Relaxed crystal structures

Ba2PCl (R-3m), relaxed in HSE06:
{"group": "R-3m", "cell": {"a": 4.651, "c": 22.863}, "sites": [["Ba", "6c", 0, 0, 0.2598], ["P", "3a", 0, 0, 0], ["Cl", "3b", 0, 0, 0.5]]}

Ba2AgInP2F2 (P-4m2), relaxed in HSE06:
{"group": "P-4m2", "cell": {"a": 4.285, "c": 9.61}, "sites": [["Ag", "1a", 0, 0, 0], ["In", "1b", 0.5, 0.5, 0], ["F", "1c", 0.5, 0.5, 0.5], ["F", "1d", 0, 0, 0.5], ["Ba", "2g", 0, 0.5, 0.3394], ["P", "2g", 0, 0.5, 0.8325]]}
